Relaxed structures from a DFT study of interstitial Si at the Si core of the Frank partial of vacancy type in SiC (P63mc)

They can include metastable forms and reference structures, such as a clean host or a free molecule. Learned potentials proposed many of the starting structures, and made any amorphous part.

The defect in the perfect supercell (C384Si385, charge +1, net moment 1 μB), relaxed in r2SCAN:
769
Lattice="15.992 -20.1532 0 15.992 20.1532 0 0 0 12.3107" pbc="T T T"
Si 15.994 -15.123 0
C 15.992 -13.235 0
C 30.21 -0.621 0.025
Si 17.068 17.738 1.299
C 29.201 -3.213 1.446
C 1.073 -0.544 1.423
Si 15.104 -17.663 1.535
C 15.104 -15.764 1.542
Si 13.326 -15.124 1.537
Si 18.669 -15.114 1.535
C 13.328 -13.237 1.537
C 18.661 -13.229 1.537
Si 11.55 -12.601 1.536
Si 16.882 -12.602 1.537
C 11.551 -10.707 1.536
C 16.88 -10.708 1.537
C 22.209 -10.701 1.536
Si 7.998 -10.079 1.537
Si 13.328 -10.083 1.537
Si 18.656 -10.081 1.537
C 8 -8.191 1.537
C 13.328 -8.195 1.537
C 18.654 -8.193 1.536
C 23.98 -8.192 1.536
Si 9.778 -7.561 1.537
Si 15.104 -7.563 1.537
Si 20.428 -7.561 1.536
Si 25.753 -7.566 1.535
C 9.783 -5.667 1.536
C 15.105 -5.668 1.537
C 20.427 -5.667 1.536
C 25.749 -5.668 1.534
Si 8.01 -5.041 1.536
Si 13.332 -5.043 1.537
Si 18.651 -5.043 1.536
Si 23.97 -5.044 1.534
C 8.021 -3.152 1.536
C 13.334 -3.154 1.537
C 18.651 -3.154 1.537
C 23.965 -3.153 1.532
C 2.768 -3.145 1.498
Si 6.254 -2.517 1.533
Si 11.562 -2.522 1.536
Si 16.877 -2.522 1.537
Si 22.188 -2.521 1.535
Si 27.432 -2.522 1.479
C 6.254 -0.621 1.532
C 11.562 -0.626 1.536
C 16.878 -0.627 1.537
C 22.188 -0.626 1.534
C 27.429 -0.627 1.489
Si 2.803 0.048 1.488
Si 8.027 0.002 1.535
Si 13.335 -0.002 1.537
Si 18.65 -0.001 1.536
Si 23.956 0 1.53
Si 29.177 0.021 1.466
C 2.715 1.919 1.53
C 8.017 1.891 1.535
C 13.335 1.887 1.536
C 18.655 1.888 1.536
C 23.975 1.887 1.534
C 29.298 1.887 1.532
Si 4.485 2.543 1.535
Si 9.791 2.52 1.536
Si 15.109 2.519 1.536
Si 20.428 2.52 1.536
Si 25.749 2.52 1.533
C 4.461 4.428 1.537
C 9.784 4.414 1.536
C 15.108 4.414 1.536
C 20.433 4.415 1.536
C 25.759 4.412 1.536
Si 8.008 5.04 1.536
Si 13.332 5.036 1.536
Si 18.657 5.039 1.536
Si 23.982 5.039 1.536
C 8 6.927 1.536
C 13.328 6.925 1.536
C 18.658 6.928 1.536
C 23.986 6.926 1.536
Si 6.223 7.559 1.535
Si 11.55 7.552 1.536
Si 16.881 7.556 1.537
Si 22.21 7.558 1.536
C 11.544 9.445 1.536
C 16.88 9.453 1.536
C 22.212 9.453 1.536
Si 7.992 10.072 1.536
Si 13.319 10.061 1.535
Si 18.658 10.076 1.537
C 13.31 11.949 1.532
C 18.657 11.971 1.537
Si 15.086 12.559 1.516
Si 20.441 12.597 1.537
C 15.064 14.449 1.499
C 20.442 14.492 1.538
Si 13.28 15.059 1.508
Si 18.67 15.122 1.527
C 16.012 -18.324 3.075
Si 17.809 -17.628 3.075
C 17.775 -15.743 3.075
Si 15.993 -15.125 3.075
C 10.66 -13.231 3.075
C 15.993 -13.238 3.075
C 21.329 -13.221 3.075
Si 14.216 -12.603 3.075
Si 19.55 -12.596 3.075
C 8.885 -10.703 3.075
C 14.216 -10.709 3.075
C 19.545 -10.704 3.075
Si 10.663 -10.082 3.075
Si 15.992 -10.083 3.075
Si 21.321 -10.079 3.075
C 10.665 -8.193 3.075
C 15.991 -8.195 3.075
C 21.317 -8.191 3.075
Si 7.114 -7.559 3.075
Si 12.441 -7.562 3.075
Si 17.766 -7.562 3.075
Si 23.091 -7.562 3.075
C 7.118 -5.663 3.075
C 12.444 -5.668 3.075
C 17.766 -5.668 3.075
C 23.089 -5.666 3.075
Si 5.345 -5.036 3.075
Si 10.671 -5.042 3.075
Si 15.992 -5.043 3.075
Si 21.311 -5.043 3.075
Si 26.629 -5.049 3.075
C 10.677 -3.154 3.075
C 15.992 -3.154 3.075
C 21.309 -3.154 3.075
C 5.363 -3.146 3.075
C 26.623 -3.149 3.075
Si 29.633 -2.561 3.075
Si 3.601 -2.499 3.075
Si 8.906 -2.52 3.075
Si 14.219 -2.522 3.075
Si 19.534 -2.521 3.075
Si 24.836 -2.519 3.075
C 29.691 -0.746 3.075
C 3.607 -0.602 3.075
C 8.906 -0.625 3.075
C 14.22 -0.627 3.075
C 19.535 -0.626 3.075
C 24.833 -0.627 3.075
Si 0.369 -0.022 3.075
Si 5.383 0.009 3.075
Si 10.679 -0.001 3.075
Si 15.993 -0.002 3.075
Si 21.305 -0.001 3.075
Si 26.596 -0.003 3.075
C 5.362 1.899 3.075
C 10.675 1.888 3.075
C 15.995 1.887 3.075
C 21.315 1.888 3.075
C 26.636 1.883 3.075
Si 7.136 2.526 3.075
Si 12.449 2.518 3.075
Si 17.768 2.519 3.075
Si 23.089 2.52 3.075
Si 28.41 2.519 3.075
C 7.123 4.418 3.075
C 12.445 4.413 3.075
C 17.77 4.415 3.075
C 23.096 4.414 3.075
C 28.424 4.408 3.075
Si 5.348 5.049 3.075
Si 10.669 5.036 3.075
Si 15.994 5.037 3.075
Si 21.319 5.039 3.075
Si 26.647 5.037 3.075
C 10.663 6.924 3.075
C 15.993 6.926 3.075
C 21.322 6.928 3.075
Si 8.886 7.555 3.075
Si 14.216 7.553 3.075
Si 19.546 7.559 3.075
Si 24.875 7.556 3.075
C 8.88 9.449 3.075
C 14.213 9.449 3.075
C 19.546 9.455 3.075
Si 10.655 10.067 3.075
Si 15.99 10.07 3.075
Si 21.325 10.076 3.075
C 10.65 11.957 3.075
C 15.983 11.968 3.075
C 21.326 11.966 3.075
Si 12.424 12.574 3.075
Si 17.77 12.592 3.075
C 12.418 14.474 3.075
C 17.755 14.514 3.075
Si 15.913 14.942 3.075
Si 15.923 17.21 3.075
C 15.041 18.907 3.075
Si 15.104 -17.663 4.615
C 15.104 -15.764 4.609
Si 13.326 -15.124 4.613
Si 18.669 -15.114 4.616
C 13.328 -13.237 4.614
C 18.661 -13.229 4.613
Si 11.55 -12.601 4.614
Si 16.882 -12.602 4.613
C 11.551 -10.707 4.614
C 16.88 -10.708 4.614
C 22.209 -10.701 4.615
Si 7.998 -10.079 4.614
Si 13.328 -10.083 4.614
Si 18.656 -10.081 4.614
C 8 -8.191 4.614
C 13.328 -8.195 4.614
C 18.654 -8.193 4.614
C 23.98 -8.192 4.614
Si 9.778 -7.561 4.614
Si 15.104 -7.563 4.614
Si 20.428 -7.561 4.614
Si 25.753 -7.566 4.615
C 9.783 -5.667 4.614
C 15.105 -5.668 4.614
C 20.427 -5.667 4.614
C 25.749 -5.668 4.617
Si 8.01 -5.041 4.614
Si 13.332 -5.043 4.614
Si 18.651 -5.043 4.614
Si 23.97 -5.044 4.616
C 8.021 -3.152 4.615
C 13.334 -3.154 4.614
C 18.651 -3.154 4.614
C 23.965 -3.153 4.618
Si 6.254 -2.517 4.617
Si 11.562 -2.522 4.614
Si 16.877 -2.522 4.614
Si 22.188 -2.521 4.615
C 6.254 -0.621 4.619
C 11.562 -0.626 4.614
C 16.878 -0.627 4.614
C 22.188 -0.626 4.616
Si 8.027 0.002 4.616
Si 13.335 -0.002 4.614
Si 18.65 -0.001 4.614
Si 23.956 0 4.62
C 2.715 1.919 4.62
C 8.017 1.891 4.616
C 13.335 1.887 4.614
C 18.655 1.888 4.614
C 23.975 1.887 4.616
C 29.298 1.887 4.618
Si 4.485 2.543 4.616
Si 9.791 2.52 4.615
Si 15.109 2.519 4.614
Si 20.428 2.52 4.614
Si 25.749 2.52 4.618
C 4.461 4.428 4.614
C 9.784 4.414 4.615
C 15.108 4.414 4.614
C 20.433 4.415 4.614
C 25.759 4.412 4.615
Si 8.008 5.04 4.615
Si 13.332 5.036 4.614
Si 18.657 5.039 4.614
Si 23.982 5.039 4.614
C 8 6.927 4.615
C 13.328 6.925 4.614
C 18.658 6.928 4.614
C 23.986 6.926 4.614
Si 6.223 7.559 4.615
Si 11.55 7.552 4.614
Si 16.881 7.556 4.614
Si 22.21 7.558 4.614
C 11.544 9.445 4.614
C 16.88 9.453 4.614
C 22.212 9.453 4.614
Si 7.992 10.072 4.615
Si 13.319 10.061 4.616
Si 18.658 10.076 4.614
C 13.31 11.949 4.619
C 18.657 11.971 4.614
Si 15.086 12.559 4.634
Si 20.441 12.597 4.614
C 20.442 14.492 4.613
Si 13.28 15.059 4.643
Si 18.67 15.122 4.624
C 29.201 -3.213 4.704
C 2.768 -3.145 4.653
Si 27.432 -2.522 4.671
C 27.429 -0.627 4.661
C 1.073 -0.544 4.727
Si 2.803 0.048 4.663
Si 29.177 0.021 4.684
C 15.064 14.449 4.652
Si 17.068 17.738 4.852
C 30.21 -0.621 6.126
C 15.998 -18.251 6.161
Si 17.788 -17.624 6.155
C 17.776 -15.737 6.153
Si 15.994 -15.123 6.15
C 10.66 -13.229 6.153
C 15.992 -13.235 6.15
C 21.328 -13.224 6.154
Si 14.215 -12.601 6.152
Si 19.549 -12.597 6.153
C 8.885 -10.702 6.153
C 14.215 -10.708 6.152
C 19.544 -10.704 6.153
Si 10.663 -10.081 6.152
Si 15.991 -10.082 6.152
Si 21.32 -10.08 6.154
C 10.665 -8.193 6.152
C 15.991 -8.195 6.152
C 21.316 -8.192 6.153
Si 7.115 -7.56 6.153
Si 12.442 -7.562 6.153
Si 17.766 -7.562 6.153
Si 23.09 -7.563 6.154
C 7.12 -5.666 6.153
C 12.445 -5.668 6.153
C 17.766 -5.668 6.152
C 23.087 -5.668 6.154
Si 26.622 -5.055 6.167
Si 5.349 -5.041 6.155
Si 10.671 -5.043 6.153
Si 15.991 -5.043 6.152
Si 21.31 -5.043 6.154
C 5.386 -3.153 6.168
C 10.678 -3.154 6.153
C 15.992 -3.154 6.152
C 21.307 -3.154 6.154
C 26.591 -3.166 6.189
Si 3.637 -2.513 6.185
Si 8.908 -2.52 6.154
Si 14.22 -2.522 6.152
Si 19.533 -2.521 6.153
Si 24.826 -2.522 6.171
C 3.637 -0.618 6.189
C 8.907 -0.625 6.155
C 14.22 -0.627 6.152
C 19.533 -0.626 6.154
C 24.826 -0.627 6.171
Si 0.026 0.033 6.166
Si 5.394 0.009 6.171
Si 10.681 -0.001 6.154
Si 15.992 -0.002 6.152
Si 21.305 -0.001 6.155
Si 26.585 0.008 6.186
C 5.36 1.897 6.157
C 10.676 1.888 6.154
C 15.995 1.887 6.152
C 21.314 1.888 6.154
C 26.635 1.893 6.162
Si 7.134 2.526 6.156
Si 12.45 2.519 6.153
Si 17.768 2.52 6.152
Si 23.088 2.521 6.155
Si 28.414 2.527 6.163
C 7.121 4.418 6.154
C 12.446 4.413 6.153
C 17.77 4.415 6.153
C 23.095 4.415 6.153
C 28.425 4.414 6.155
Si 5.344 5.044 6.155
Si 10.67 5.037 6.154
Si 15.995 5.037 6.153
Si 21.319 5.04 6.153
Si 26.647 5.039 6.154
C 10.664 6.924 6.154
C 15.994 6.926 6.153
C 21.322 6.929 6.153
Si 8.887 7.555 6.154
Si 14.216 7.553 6.154
Si 19.545 7.559 6.153
Si 24.875 7.557 6.153
C 8.88 9.448 6.154
C 14.215 9.448 6.154
C 19.546 9.456 6.152
Si 10.655 10.067 6.154
Si 15.993 10.066 6.157
Si 21.324 10.077 6.153
C 10.648 11.955 6.155
C 15.993 11.954 6.16
C 21.326 11.967 6.153
Si 12.421 12.575 6.164
Si 17.769 12.596 6.154
C 12.406 14.465 6.175
C 17.769 14.497 6.154
Si 15.993 15.114 6.163
C 16 17.012 6.215
Si 14.213 17.639 6.161
Si 15.102 -17.625 7.696
C 15.102 -15.737 7.693
Si 13.324 -15.114 7.693
Si 18.665 -15.113 7.693
C 13.326 -13.229 7.692
C 18.66 -13.228 7.692
Si 11.549 -12.597 7.692
Si 16.881 -12.6 7.691
C 11.55 -10.704 7.692
C 16.879 -10.707 7.691
C 22.209 -10.703 7.693
Si 7.998 -10.078 7.692
Si 13.327 -10.082 7.691
Si 18.655 -10.081 7.691
C 8 -8.19 7.692
C 13.328 -8.194 7.691
C 18.653 -8.194 7.691
C 23.978 -8.194 7.693
Si 9.779 -7.561 7.692
Si 15.104 -7.563 7.691
Si 20.427 -7.562 7.692
Si 25.751 -7.568 7.695
C 9.784 -5.667 7.692
C 15.106 -5.669 7.691
C 20.425 -5.668 7.691
C 25.742 -5.674 7.7
Si 8.011 -5.041 7.693
Si 13.332 -5.043 7.691
Si 18.65 -5.043 7.691
Si 23.966 -5.046 7.697
C 8.027 -3.153 7.697
C 13.336 -3.155 7.691
C 18.648 -3.154 7.691
C 23.955 -3.157 7.702
C 29.307 -3.151 7.692
C 2.686 -3.141 7.697
Si 6.263 -2.518 7.701
Si 11.565 -2.522 7.691
Si 16.875 -2.522 7.691
Si 22.183 -2.521 7.697
Si 27.52 -2.522 7.699
C 0.902 -0.619 7.701
C 6.264 -0.623 7.704
C 11.565 -0.627 7.691
C 16.875 -0.627 7.691
C 22.185 -0.626 7.698
C 27.529 -0.626 7.692
Si 2.694 0.005 7.698
Si 8.032 0.002 7.698
Si 13.337 -0.002 7.691
Si 18.647 -0.001 7.691
Si 23.953 0.002 7.703
Si 29.312 0 7.691
C 2.68 1.891 7.692
C 8.017 1.89 7.694
C 13.336 1.887 7.692
C 18.653 1.888 7.691
C 23.974 1.89 7.695
C 29.316 1.886 7.691
Si 4.461 2.524 7.692
Si 9.791 2.52 7.693
Si 15.109 2.519 7.691
Si 20.427 2.521 7.692
Si 25.748 2.526 7.697
C 4.451 4.416 7.691
C 9.783 4.414 7.693
C 15.108 4.413 7.692
C 20.432 4.416 7.691
C 25.758 4.417 7.694
Si 8.007 5.039 7.693
Si 13.332 5.036 7.692
Si 18.657 5.039 7.692
Si 23.981 5.041 7.692
C 8 6.926 7.693
C 13.329 6.925 7.692
C 18.658 6.928 7.692
C 23.986 6.928 7.692
Si 6.222 7.558 7.693
Si 11.552 7.554 7.692
Si 16.882 7.555 7.693
Si 22.21 7.559 7.692
C 11.549 9.448 7.692
C 16.882 9.45 7.694
C 22.212 9.454 7.692
Si 7.992 10.071 7.692
Si 13.326 10.068 7.693
Si 18.658 10.077 7.692
C 13.323 11.957 7.695
C 18.658 11.969 7.692
Si 15.099 12.59 7.694
Si 20.439 12.597 7.692
C 15.096 14.489 7.694
C 20.441 14.494 7.692
Si 13.315 15.108 7.695
Si 18.667 15.119 7.694
Si 16.892 17.64 7.73
C 15.995 -18.26 9.231
Si 17.778 -17.63 9.231
C 17.773 -15.739 9.231
Si 15.994 -15.113 9.231
C 10.66 -13.227 9.231
C 15.993 -13.229 9.231
C 21.326 -13.227 9.231
Si 14.215 -12.598 9.231
Si 19.548 -12.597 9.231
C 8.885 -10.702 9.231
C 14.215 -10.705 9.231
C 19.544 -10.704 9.231
Si 10.663 -10.08 9.231
Si 15.991 -10.082 9.231
Si 21.319 -10.08 9.231
C 10.665 -8.193 9.231
C 15.991 -8.195 9.231
C 21.314 -8.193 9.231
Si 7.113 -7.558 9.231
Si 12.442 -7.562 9.231
Si 17.766 -7.562 9.231
Si 23.087 -7.564 9.231
C 7.118 -5.663 9.231
C 12.446 -5.668 9.231
C 17.766 -5.668 9.231
C 23.081 -5.671 9.231
Si 5.344 -5.037 9.231
Si 10.673 -5.043 9.231
Si 15.991 -5.043 9.231
Si 21.306 -5.044 9.231
Si 26.636 -5.047 9.231
C 10.683 -3.155 9.231
C 15.992 -3.154 9.231
C 21.299 -3.155 9.231
C 26.634 -3.156 9.231
C 5.356 -3.147 9.231
Si 3.583 -2.514 9.231
Si 8.916 -2.521 9.231
Si 14.22 -2.522 9.231
Si 19.528 -2.521 9.231
Si 24.852 -2.522 9.231
C 3.58 -0.621 9.231
C 8.917 -0.626 9.231
C 14.22 -0.627 9.231
C 19.528 -0.626 9.231
C 24.86 -0.626 9.231
C 30.209 -0.626 9.23
Si 0.008 0.008 9.231
Si 5.362 0.003 9.231
Si 10.686 -0.001 9.231
Si 15.992 -0.002 9.231
Si 21.298 0.001 9.231
Si 26.638 0 9.231
C 5.348 1.89 9.231
C 10.678 1.888 9.231
C 15.995 1.887 9.231
C 21.311 1.89 9.231
C 26.644 1.888 9.231
Si 7.127 2.521 9.231
Si 12.451 2.519 9.231
Si 17.768 2.52 9.231
Si 23.085 2.524 9.231
Si 28.422 2.519 9.231
C 7.117 4.415 9.231
C 12.446 4.413 9.231
C 17.77 4.415 9.231
C 23.093 4.417 9.231
C 28.427 4.412 9.231
Si 5.34 5.039 9.231
Si 10.67 5.037 9.231
Si 15.995 5.036 9.231
Si 21.318 5.041 9.231
Si 26.648 5.04 9.231
C 10.665 6.925 9.231
C 15.994 6.925 9.231
C 21.321 6.929 9.231
Si 8.888 7.556 9.231
Si 14.217 7.553 9.231
Si 19.546 7.559 9.231
Si 24.875 7.558 9.231
C 8.883 9.45 9.231
C 14.216 9.448 9.23
C 19.547 9.455 9.23
Si 10.659 10.07 9.231
Si 15.993 10.073 9.23
Si 21.324 10.077 9.23
C 10.655 11.959 9.231
C 15.992 11.965 9.231
C 21.325 11.967 9.231
Si 12.43 12.588 9.231
Si 17.77 12.597 9.231
C 12.426 14.487 9.231
C 17.77 14.496 9.231
Si 15.991 15.111 9.231
C 15.991 17 9.23
Si 14.21 17.631 9.23
Si 16.892 17.64 10.731
Si 15.102 -17.625 10.765
C 15.102 -15.737 10.768
Si 13.324 -15.114 10.768
Si 18.665 -15.113 10.768
C 13.326 -13.229 10.769
C 18.66 -13.228 10.77
Si 11.549 -12.597 10.769
Si 16.881 -12.6 10.771
C 11.55 -10.704 10.77
C 16.879 -10.707 10.77
C 22.209 -10.703 10.769
Si 7.998 -10.078 10.769
Si 13.327 -10.082 10.77
Si 18.655 -10.081 10.77
C 8 -8.19 10.769
C 13.328 -8.194 10.77
C 18.653 -8.194 10.77
C 23.978 -8.194 10.768
Si 9.779 -7.561 10.769
Si 15.104 -7.563 10.77
Si 20.427 -7.562 10.77
Si 25.751 -7.568 10.766
C 9.784 -5.667 10.769
C 15.106 -5.669 10.77
C 20.425 -5.668 10.77
C 25.742 -5.674 10.762
Si 8.011 -5.041 10.768
Si 13.332 -5.043 10.77
Si 18.65 -5.043 10.77
Si 23.966 -5.046 10.765
C 8.027 -3.153 10.765
C 13.336 -3.155 10.77
C 18.648 -3.154 10.77
C 23.955 -3.157 10.759
C 29.307 -3.151 10.769
C 2.686 -3.141 10.765
Si 6.263 -2.518 10.76
Si 11.565 -2.522 10.77
Si 16.875 -2.522 10.77
Si 22.183 -2.521 10.764
Si 27.52 -2.522 10.762
C 0.902 -0.619 10.76
C 6.264 -0.623 10.758
C 11.565 -0.627 10.77
C 16.875 -0.627 10.77
C 22.185 -0.626 10.763
C 27.529 -0.626 10.769
Si 2.694 0.005 10.763
Si 8.032 0.002 10.764
Si 13.337 -0.002 10.77
Si 18.647 -0.001 10.77
Si 23.953 0.002 10.758
Si 29.312 0 10.77
C 2.68 1.891 10.769
C 8.017 1.89 10.767
C 13.336 1.887 10.77
C 18.653 1.888 10.77
C 23.974 1.89 10.766
C 29.316 1.886 10.77
Si 4.461 2.524 10.769
Si 9.791 2.52 10.768
Si 15.109 2.519 10.77
Si 20.427 2.521 10.77
Si 25.748 2.526 10.764
C 4.451 4.416 10.77
C 9.783 4.414 10.768
C 15.108 4.413 10.77
C 20.432 4.416 10.77
C 25.758 4.417 10.767
Si 8.007 5.039 10.768
Si 13.332 5.036 10.769
Si 18.657 5.039 10.77
Si 23.981 5.041 10.769
C 8 6.926 10.768
C 13.329 6.925 10.769
C 18.658 6.928 10.769
C 23.986 6.928 10.769
Si 6.222 7.558 10.768
Si 11.552 7.554 10.769
Si 16.882 7.555 10.768
Si 22.21 7.559 10.769
C 11.549 9.448 10.769
C 16.882 9.45 10.768
C 22.212 9.454 10.769
Si 7.992 10.071 10.769
Si 13.326 10.068 10.768
Si 18.658 10.077 10.769
C 13.323 11.957 10.766
C 18.658 11.969 10.77
Si 15.099 12.59 10.767
Si 20.439 12.597 10.769
C 15.096 14.489 10.768
C 20.441 14.494 10.77
Si 13.315 15.108 10.766
Si 18.667 15.119 10.767
C 16 17.012 12.246
C 15.998 -18.251 12.3
Si 17.788 -17.624 12.306
C 17.776 -15.737 12.308
C 10.66 -13.229 12.308
C 21.328 -13.224 12.307
Si 14.215 -12.601 12.309
Si 19.549 -12.597 12.308
C 8.885 -10.702 12.308
C 14.215 -10.708 12.309
C 19.544 -10.704 12.308
Si 10.663 -10.081 12.309
Si 15.991 -10.083 12.309
Si 21.32 -10.08 12.308
C 10.665 -8.193 12.309
C 15.991 -8.195 12.309
C 21.316 -8.192 12.308
Si 7.115 -7.56 12.308
Si 12.442 -7.562 12.309
Si 17.766 -7.562 12.309
Si 23.09 -7.563 12.307
C 7.12 -5.666 12.308
C 12.445 -5.668 12.308
C 17.766 -5.668 12.309
C 23.087 -5.668 12.307
Si 26.622 -5.055 12.294
Si 5.349 -5.041 12.306
Si 10.671 -5.043 12.308
Si 15.991 -5.043 12.309
Si 21.31 -5.043 12.308
C 5.386 -3.153 12.293
C 10.678 -3.154 12.308
C 15.992 -3.154 12.309
C 21.307 -3.154 12.307
C 26.591 -3.166 12.272
Si 3.637 -2.513 12.276
Si 8.908 -2.52 12.307
Si 14.22 -2.522 12.309
Si 19.533 -2.521 12.308
Si 24.826 -2.522 12.29
C 3.637 -0.618 12.272
C 8.907 -0.625 12.306
C 14.22 -0.627 12.309
C 19.533 -0.626 12.307
C 24.826 -0.627 12.29
Si 0.026 0.033 12.295
Si 5.394 0.009 12.29
Si 10.681 -0.001 12.308
Si 15.992 -0.002 12.309
Si 21.305 -0.001 12.306
Si 26.585 0.008 12.275
C 5.36 1.897 12.304
C 10.676 1.888 12.307
C 15.995 1.887 12.309
C 21.314 1.888 12.307
C 26.635 1.893 12.299
Si 7.134 2.526 12.305
Si 12.45 2.519 12.308
Si 17.768 2.52 12.309
Si 23.088 2.521 12.306
Si 28.414 2.527 12.298
C 7.121 4.418 12.307
C 12.446 4.413 12.308
C 17.77 4.415 12.308
C 23.095 4.415 12.308
C 28.425 4.414 12.306
Si 5.344 5.044 12.306
Si 10.67 5.037 12.307
Si 15.995 5.037 12.308
Si 21.319 5.04 12.308
Si 26.647 5.039 12.307
C 10.664 6.924 12.307
C 15.994 6.926 12.308
C 21.322 6.929 12.308
Si 8.887 7.555 12.307
Si 14.216 7.553 12.308
Si 19.545 7.559 12.308
Si 24.875 7.557 12.308
C 8.88 9.448 12.307
C 14.215 9.448 12.307
C 19.546 9.456 12.309
Si 10.655 10.067 12.307
Si 15.993 10.066 12.304
Si 21.324 10.077 12.308
C 10.648 11.955 12.306
C 15.993 11.954 12.301
C 21.326 11.967 12.308
Si 12.421 12.575 12.297
Si 17.769 12.596 12.307
C 12.406 14.465 12.287
C 17.769 14.497 12.308
Si 15.993 15.114 12.298
Si 14.213 17.639 12.3
